Relaxed structures: P4/nmm SmSF(001) on I41/a AgTcO4(001)

2 cells of SmSF(001) on 1 of AgTcO4(001), with [1-10] along [100]; the film is strained by −4.4% and −4.4% in the plane and +5.3% along its normal. The learned potential PET-MAD placed the film on the substrate, for up to three pairs of terminations. DFT then relaxed up to 6 Å on each side of the interface, with the rest of the substrate held and the rest of the film rigid, and the same atoms of each slab alone.

The interface (8 Ag, 12 F, 32 O, 12 S, 12 Sm and 8 Tc atoms), relaxed in r2SCAN+rVV10:
84
Lattice="5.2266 0 0 0 5.2266 0 0 0 57.6" pbc="T T F"
O 3.758 0.839 7.291
O 1.46 4.388 7.29
Tc 2.61 5.226 8.24
Ag 5.222 2.612 8.373
O 1.785 1.201 9.186
O 3.436 4.027 9.19
O 4.447 1.225 10.279
O 0.774 4.006 10.273
Tc 5.226 0.001 11.218
Ag 2.609 2.612 11.155
O 1.219 0.755 12.177
O 4.009 4.471 12.179
O 4 1.883 13.164
O 1.227 3.343 13.164
Ag 2.613 0 14.13
Tc 0 2.613 14.13
O 0.73 1.387 15.096
O 4.497 3.84 15.096
O 3.343 1.387 16.026
O 1.883 3.84 16.026
Ag 0 0 16.992
Tc 2.613 2.613 16.992
O 1.387 1.883 17.958
O 3.84 3.343 17.958
O 3.84 0.73 18.887
O 1.387 4.497 18.887
Tc 2.613 0 19.853
Ag 0 2.613 19.853
O 1.883 1.227 20.819
O 3.343 4 20.819
O 4.497 1.227 21.749
O 0.73 4 21.749
Tc 0 0 22.715
Ag 2.613 2.613 22.715
O 1.227 0.73 23.681
O 4 4.497 23.681
O 3.997 1.88 24.645
O 1.235 3.341 24.617
Ag 2.63 0.002 25.638
Tc 0.014 2.611 25.596
O 0.764 1.361 26.528
O 4.506 3.861 26.538
O 1.816 3.73 27.53
O 3.467 1.514 27.604
Ag 0.043 0.004 28.486
Tc 2.626 2.643 28.588
O 1.415 1.672 29.404
O 3.771 3.689 29.408
S 3.916 1.308 30.963
S 1.241 4.074 30.955
Sm 1.282 1.405 31.922
Sm 3.878 3.975 31.922
F 2.58 0.076 33.535
F 5.193 0.077 33.539
F 2.579 2.691 33.522
F 5.194 2.691 33.525
Sm 3.889 1.38 35.138
Sm 1.273 4.001 35.138
S 1.274 1.383 36.077
S 3.888 3.997 36.077
S 3.887 1.382 38.211
S 1.274 3.995 38.211
Sm 1.274 1.381 39.157
Sm 3.887 3.995 39.157
F 2.579 0.076 40.753
F 5.194 0.074 40.751
F 2.581 2.688 40.751
F 5.193 2.689 40.753
Sm 3.887 1.383 42.348
Sm 1.274 3.996 42.348
S 1.274 1.383 43.292
S 3.888 3.997 43.292
S 3.887 1.382 45.426
S 1.274 3.995 45.426
Sm 1.272 1.381 46.306
Sm 3.886 3.994 46.306
F 2.587 0.078 47.879
F 5.201 0.079 47.878
F 2.587 2.692 47.878
F 5.2 2.692 47.879
Sm 3.896 1.387 49.435
Sm 1.283 4 49.435
S 1.283 1.389 50.44
S 3.897 4.002 50.44

The strained slab of P4/nmm SmSF(001) alone (12 F, 12 S and 12 Sm atoms), relaxed in r2SCAN+rVV10:
36
Lattice="5.2266 0 0 0 5.2266 0 0 0 33.6" pbc="T T F"
S 3.902 1.377 6.939
S 1.289 3.99 6.939
Sm 1.289 1.377 7.978
Sm 3.902 3.99 7.978
F 2.594 0.07 9.58
F 5.21 0.069 9.58
F 2.597 2.682 9.58
F 5.208 2.683 9.58
Sm 3.902 1.375 11.188
Sm 1.289 3.988 11.188
S 1.289 1.375 12.123
S 3.902 3.988 12.123
S 3.901 1.373 14.257
S 1.288 3.987 14.257
Sm 1.288 1.373 15.204
Sm 3.902 3.986 15.204
F 2.594 0.067 16.799
F 5.208 0.066 16.798
F 2.595 2.679 16.798
F 5.207 2.68 16.799
Sm 3.902 1.374 18.394
Sm 1.289 3.988 18.394
S 1.289 1.375 19.339
S 3.902 3.988 19.339
S 3.901 1.373 21.473
S 1.288 3.987 21.473
Sm 1.287 1.372 22.353
Sm 3.9 3.986 22.353
F 2.601 0.07 23.926
F 5.215 0.07 23.925
F 2.602 2.684 23.925
F 5.214 2.683 23.926
Sm 3.91 1.378 25.481
Sm 1.297 3.992 25.481
S 1.298 1.38 26.487
S 3.911 3.994 26.487
